Relaxed surfaces of ScGeAu (F-43m)

Miller indices refer to the conventional cell with roughly a = 6.3 Å. A slab's termination, or an adsorbate's site, needn't be the most stable one. Unless it was free, the lattice is the bulk crystal's, which may come from another functional.

A (100) slab (10 Au, 10 Ge and 10 Sc atoms), relaxed in r2SCAN:
30
Lattice="6.2342 0 0 0 6.2342 0 0 0 30.4856" pbc="T T F"
Au 1.559 4.676 8.089
Ge 3.201 0.085 8.976
Sc 5.957 0.277 9.032
Sc 3.394 2.841 9.032
Ge 6.15 3.033 8.976
Au 1.559 1.559 10.585
Au 4.676 4.676 10.586
Sc 3.12 0.004 12.122
Ge 6.229 0.006 12.125
Ge 3.123 3.111 12.125
Sc 6.231 3.113 12.122
Au 4.676 1.559 13.688
Au 1.559 4.676 13.676
Sc 0.005 0 15.243
Ge 3.117 0 15.243
Ge 0 3.117 15.243
Sc 3.112 3.117 15.243
Au 1.559 1.559 16.81
Au 4.676 4.676 16.798
Ge 3.123 3.123 18.361
Sc 6.231 3.121 18.364
Sc 3.12 6.231 18.364
Ge 6.229 6.229 18.361
Au 4.676 1.559 19.9
Au 1.559 4.676 19.9
Ge 6.15 3.202 21.509
Sc 3.394 3.394 21.453
Sc 5.957 5.958 21.453
Ge 3.201 6.15 21.509
Au 1.559 1.559 22.396

A (100) slab (5 Au, 5 Ge and 5 Sc atoms), relaxed in r2SCAN with the first 6 atoms held:
15
Lattice="4.4083 0 0 0 4.4083 0 0 0 28.927" pbc="T T F"
Au 2.204 0 12.126
Sc 0 0 13.684
Ge 2.204 2.204 13.684
Au 0 2.204 15.243
Ge 0 0 16.801
Sc 2.204 2.204 16.801
Sc 0 0 7.43
Ge 2.204 2.204 7.425
Au 0 2.204 9.028
Ge 0 0 10.57
Sc 2.204 2.204 10.558
Au 2.204 0 18.344
Sc 0 0 19.847
Ge 2.204 2.204 20.045
Au 0 2.204 21.343

A (111) slab (4 Au, 4 Ge and 4 Sc atoms), relaxed in r2SCAN with the first 6 atoms held:
12
Lattice="4.4083 0 0 -2.2041 3.8177 0 0 0 27.4977" pbc="T T F"
Ge 2.204 1.273 11.049
Au 0 0 11.949
Sc 0 2.545 12.849
Ge 0 0 14.649
Au 0 2.545 15.548
Sc 2.204 1.273 16.448
Ge 0 2.545 7.812
Au 2.204 1.273 8.283
Sc 0 0 9.205
Ge 0 2.545 18.233
Au 2.204 1.273 19.223
Sc 0 0 19.898

A (331) slab (10 Au, 10 Ge and 10 Sc atoms), relaxed in r2SCAN with the first 12 atoms held:
30
Lattice="4.4083 0 0 2.2041 9.6076 0 0 0 28.4872" pbc="T T F"
Ge 4.408 4.045 11.741
Au 2.204 2.528 12.098
Sc 4.408 1.011 12.456
Ge 2.204 7.585 13.171
Au 4.408 6.068 13.528
Sc 2.204 4.551 13.886
Ge 2.204 1.517 14.601
Au 0 0 14.959
Sc 4.408 8.091 15.316
Ge 4.408 5.057 16.031
Au 2.204 3.54 16.389
Sc 4.408 2.023 16.746
Ge 4.414 2.867 7.866
Au 2.21 1.675 8.167
Sc 2.21 9.578 8.269
Au 4.412 5.389 8.517
Ge 2.208 6.809 8.654
Sc 2.208 4.057 9.655
Ge 2.207 0.404 10.404
Au 2.207 8.517 10.743
Sc 4.411 6.862 10.896
Ge 2.204 8.611 17.513
Au 4.408 7.061 17.809
Sc 2.204 5.506 18.256
Ge 2.204 2.584 18.872
Au 4.408 1.042 19.371
Sc 4.408 9.135 19.622
Sc 4.408 3.632 20.304
Ge 4.408 6.49 20.499
Au 2.204 5.453 20.959

A (311) slab (8 Au, 8 Ge and 8 Sc atoms), relaxed in r2SCAN with the first 10 atoms held:
24
Lattice="4.4083 0 0 -2.2041 7.3103 0 0 0 29.4676" pbc="T T F"
Ge 2.204 5.981 11.679
Sc 2.204 0.665 12.619
Au 0 5.317 13.089
Ge 0 2.658 13.559
Sc 2.204 4.652 14.499
Au 2.204 1.994 14.969
Ge 0 6.646 15.439
Sc 0 1.329 16.379
Au 2.204 5.981 16.848
Ge 2.204 3.323 17.318
Au 2.204 0.567 7.826
Ge -0.001 5.313 7.91
Au 2.203 4.09 8.506
Sc 2.204 6.786 9.102
Ge 2.204 2.002 9.89
Sc 0 4.151 10.492
Au 0 1.405 11.205
Sc 0 5.338 18.275
Au 0 2.66 18.692
Ge 0 0.068 19.23
Sc 2.204 2.185 20.281
Au 0 6.786 20.618
Ge 0 3.964 21.03
Sc 2.204 5.529 21.533
